Relaxed structures from a DFT study of Mg on In's site in In2O3 (Ia-3); on the In site with 6 O at a mean 2.19 Å

They can include metastable forms, forms that only their symmetry keeps from distorting, and reference structures, such as a clean host or a free molecule. Many lattices were held, and may come from another functional. Learned potentials proposed many of the starting structures, and made any amorphous part.

A supercell with the defect (63 In, 1 Mg and 96 O atoms, net moment 1 μB), relaxed in HSE06:
160
Lattice="0 -10.157 -10.157 0 -10.157 10.157 -10.157 0 10.157" pbc="T T T"
In -2.192 -10.157 -7.616
O -0.973 -11.582 -6.42
O -1.418 -8.808 -6.056
In -2.539 -12.349 -5.079
In -5.075 -10.155 -5.079
In -0.004 -10.155 -5.079
O -1.42 -13.888 -4.106
O -3.66 -8.808 -4.101
O -4.105 -11.582 -3.738
O -1.341 -11.124 -3.654
O -0.969 -6.496 -3.734
In -2.192 -15.227 -2.537
In -2.886 -10.157 -2.542
In -2.196 -5.073 -2.542
In -5.066 -12.716 -2.203
In -0.004 -7.617 -2.196
O -3.733 -14.268 -1.418
O -6.408 -11.176 -1.439
O -1.352 -9.182 -1.416
O -0.963 -13.816 -1.338
O -4.116 -8.743 -1.342
O -0.965 -3.658 -1.342
O -1.431 -16.568 -0.968
O -3.653 -11.502 -0.971
O -1.425 -6.423 -0.973
In -2.534 -13.041 0.003
In -7.618 -12.381 0
In -10.126 -10.162 0.03
In -5.107 -10.166 -0.032
In -0.01 -10.153 0.002
In -2.559 -7.957 -0.009
In -0.002 -5.087 0
In -2.543 -2.884 -0.003
O -6.722 -8.875 0.802
O -3.653 -16.58 0.972
O -1.434 -11.487 0.978
O -3.646 -6.41 0.969
O -1.424 -1.344 0.97
O -0.963 -18.899 1.342
O -4.113 -13.815 1.341
O -6.057 -11.575 1.337
O -4.114 -3.659 1.338
O -1.344 -14.255 1.423
O -8.826 -11.177 1.439
O -3.828 -9.164 1.421
O -1.015 -8.732 1.354
O -6.423 -6.095 1.403
O -1.345 -4.111 1.418
In 0 -12.691 2.201
In -5.09 -7.559 2.188
In -0.012 -2.559 2.202
In -2.882 -15.231 2.541
In -7.309 -10.177 2.527
In -2.22 -10.146 2.538
In -2.884 -5.069 2.538
In -5.086 -12.699 2.878
In -10.145 -7.6 2.863
In -0.009 -7.62 2.892
In -5.082 -2.539 2.878
O -3.74 -11.123 3.647
O -6.067 -8.739 3.647
O -6.424 -4.115 3.646
O -4.109 -16.653 3.733
O -1.347 -16.202 3.66
O -6.425 -14.265 3.656
O -9.185 -13.821 3.74
O -0.977 -11.567 3.74
O -8.82 -9.191 3.658
O -4.107 -6.493 3.74
O -1.346 -6.044 3.659
O -3.737 -0.967 3.654
O -3.661 -13.884 4.107
O -6.504 -11.498 4.104
O -1.421 -8.812 4.119
O -8.733 -6.422 4.116
O -3.657 -3.73 4.106
In -2.539 -17.43 5.078
In -10.155 -15.232 5.082
In -5.079 -15.234 5.081
In -7.614 -13.047 5.088
In -2.539 -12.35 5.078
In -5.079 -10.156 5.06
In 0.001 -10.156 5.097
In -7.624 -7.963 5.064
In -2.538 -7.263 5.08
In -5.08 -5.075 5.075
In -7.621 -2.889 5.069
O -6.502 -16.579 6.039
O -8.736 -11.503 6.049
O -3.658 -8.812 6.036
O -6.493 -6.431 6.04
O -1.417 -13.884 6.05
O -6.049 -13.816 6.424
O -4.102 -11.568 6.416
O -9.184 -8.736 6.424
O -0.969 -6.494 6.42
O -6.05 -3.665 6.417
O -6.415 -19.347 6.5
O -3.731 -16.202 6.496
O -8.81 -14.271 6.511
O -1.338 -11.123 6.509
O -6.421 -9.186 6.463
O -3.731 -6.044 6.499
O -8.81 -4.108 6.501
In -5.091 -17.757 7.293
In -10.153 -12.697 7.278
In -5.07 -7.62 7.264
In -7.276 -15.257 7.64
In -7.963 -10.153 7.611
In -2.859 -10.146 7.619
In -7.272 -5.09 7.612
In -10.14 -17.72 7.973
In -5.078 -12.691 7.956
O -3.733 -14.255 8.734
O -6.415 -11.107 8.728
O -1.255 -9.164 8.735
O -8.811 -6.054 8.737
O -6.054 -16.641 8.812
O -8.813 -16.246 8.753
O -9.186 -11.569 8.815
O -4.065 -8.732 8.802
O -6.044 -6.517 8.808
O -9.177 -1.419 8.82
O -6.503 -13.872 9.185
O -3.645 -11.488 9.178
O -8.742 -8.814 9.189
O -6.499 -3.758 9.185
O -8.526 -19.027 9.346
In -5.098 -15.246 10.143
Mg -7.62 -17.325 10.155
In -10.137 -15.245 10.17
In -7.618 -12.337 10.157
In -5.069 -10.153 10.154
In -2.519 -7.957 10.164
In -7.618 -7.278 10.157
In -5.076 -5.088 10.157
O -8.731 -13.872 11.13
O -6.493 -8.814 11.124
O -8.736 -3.758 11.129
O -9.181 -16.64 11.502
O -6.049 -11.569 11.497
O -9.192 -6.518 11.505
O -8.821 -11.107 11.585
O -3.727 -9.183 11.572
O -6.424 -6.055 11.576
In -5.075 -7.618 12.353
In -7.958 -15.257 12.674
In -7.273 -10.153 12.701
In -7.963 -5.09 12.702
O -8.815 -9.186 13.848
O -9.185 -13.816 13.89
O -6.051 -8.737 13.889
O -6.499 -11.503 14.264
O -8.741 -6.431 14.272
In -10.156 -15.234 15.233
In -7.612 -7.964 15.249
O -8.731 -11.498 16.21
O -9.169 -8.739 16.661
In -10.149 -12.698 17.436
In -7.928 -10.173 17.789
